Relaxed crystal structures

La2Co3Ru (R-3m), no spin, relaxed in r2SCAN:
{"group": "R-3m", "cell": {"a": 5.25, "c": 12.437}, "sites": [["La", "6c", 0, 0, 0.3727], ["Co", "9d", 0.5, 0, 0.5], ["Ru", "3a", 0, 0, 0]]}

La4Co5Ru (C2/m), relaxed in r2SCAN:
{"group": "C2/m", "cell": {"a": 10.376, "b": 4.765, "c": 8.189, "beta": 89.09}, "sites": [["La", "4i", 0.1563, 0, 0.4053], ["La", "4i", 0.3474, 0, 0.9155], ["Co", "8j", 0.4262, 0.2495, 0.2639], ["Co", "2d", 0, 0.5, 0.5], ["Ru", "2a", 0, 0, 0]]}

La2Co2Ru (C2/m), relaxed in r2SCAN:
{"group": "C2/m", "cell": {"a": 9.312, "b": 4.201, "c": 6.324, "beta": 115.96}, "sites": [["La", "4i", 0.4104, 0, 0.2012], ["Co", "4i", 0.1922, 0, 0.4311], ["Ru", "2a", 0, 0, 0]]}

La4Co5Ru (C2), relaxed in r2SCAN:
{"group": "C2", "cell": {"a": 4.948, "b": 10.376, "c": 7.963, "beta": 91.56}, "sites": [["La", "4c", 0.7492, 0.155, 0.1612], ["La", "4c", 0.7473, 0.8411, 0.3372], ["Ru", "2a", 0, 0.4287, 0], ["Co", "2a", 0, 0.9279, 0], ["Co", "2b", 0, 0.5668, 0.5], ["Co", "2b", 0, 0.0654, 0.5], ["Co", "4c", 0.7574, 0.0005, 0.744]]}

La4Co5Ru (C2/m), relaxed in PBEsol:
{"group": "C2/m", "cell": {"a": 10.092, "b": 4.704, "c": 7.839, "beta": 89.56}, "sites": [["La", "4i", 0.1522, 0, 0.406], ["La", "4i", 0.3473, 0, 0.912], ["Co", "8j", 0.4104, 0.2483, 0.2614], ["Co", "2d", 0, 0.5, 0.5], ["Ru", "2a", 0, 0, 0]]}

La4Co5Ru (P-1), relaxed in r2SCAN:
{"group": "P-1", "cell": {"a": 9.575, "b": 5.725, "c": 9.493, "alpha": 77.76, "beta": 59.56, "gamma": 65.25}, "sites": [["Ru", "1a", 0, 0, 0], ["Ru", "1b", 0, 0, 0.5], ["Co", "1d", 0.5, 0, 0], ["Co", "1f", 0.5, 0, 0.5], ["Co", "2i", 0.0371, 0.8509, 0.2502], ["Co", "2i", 0.2938, 0.8584, 0.2398], ["Co", "2i", 0.5345, 0.8638, 0.2496], ["Co", "2i", 0.7776, 0.8574, 0.26], ["La", "2i", 0.7193, 0.3088, 0.4132], ["La", "2i", 0.2149, 0.3115, 0.4084], ["La", "2i", 0.1251, 0.3073, 0.0891], ["La", "2i", 0.6302, 0.3132, 0.0896]]}

La4Fe5Ru (C2/m), relaxed in r2SCAN:
{"group": "C2/m", "cell": {"a": 10.839, "b": 4.867, "c": 8.105, "beta": 90}, "sites": [["La", "4i", 0.1529, 0, 0.4052], ["La", "4i", 0.3482, 0, 0.9092], ["Fe", "8j", 0.4156, 0.2487, 0.2561], ["Fe", "2d", 0, 0.5, 0.5], ["Ru", "2a", 0, 0, 0]]}

La4Co3Ru (R-3m), relaxed in r2SCAN:
{"group": "R-3m", "cell": {"a": 8.121, "c": 22.73}, "sites": [["La", "6c", 0, 0, 0.0888], ["La", "18h", 0.4992, 0.5008, 0.0878], ["Co", "18h", 0.1627, 0.8373, 0.0018], ["Ru", "6c", 0, 0, 0.3295]]}

La6FeRu (P21/m), relaxed in r2SCAN:
{"group": "P2_1/m", "cell": {"a": 7.208, "b": 9.89, "c": 6.918, "beta": 90.4}, "sites": [["La", "2e", 0.0748, 0.25, 0.121], ["La", "2e", 0.5802, 0.25, 0.384], ["La", "4f", 0.1512, 0.0645, 0.667], ["La", "4f", 0.6574, 0.0611, 0.8305], ["Ru", "2e", 0.3813, 0.25, 0.9561], ["Fe", "2e", 0.8684, 0.25, 0.5322]]}

La4Fe3Ru (R-3m), relaxed in r2SCAN:
{"group": "R-3m", "cell": {"a": 8.285, "c": 22.319}, "sites": [["La", "6c", 0, 0, 0.0869], ["La", "18h", 0.4988, 0.5012, 0.0872], ["Fe", "18h", 0.1649, 0.8351, 0.0023], ["Ru", "6c", 0, 0, 0.3214]]}

La4Ni5Ru (C2/m), relaxed in r2SCAN:
{"group": "C2/m", "cell": {"a": 9.837, "b": 4.898, "c": 8.004, "beta": 87.7}, "sites": [["La", "4i", 0.1546, 0, 0.4019], ["La", "4i", 0.35, 0, 0.914], ["Ni", "8j", 0.4066, 0.2507, 0.264], ["Ni", "2d", 0, 0.5, 0.5], ["Ru", "2a", 0, 0, 0]]}
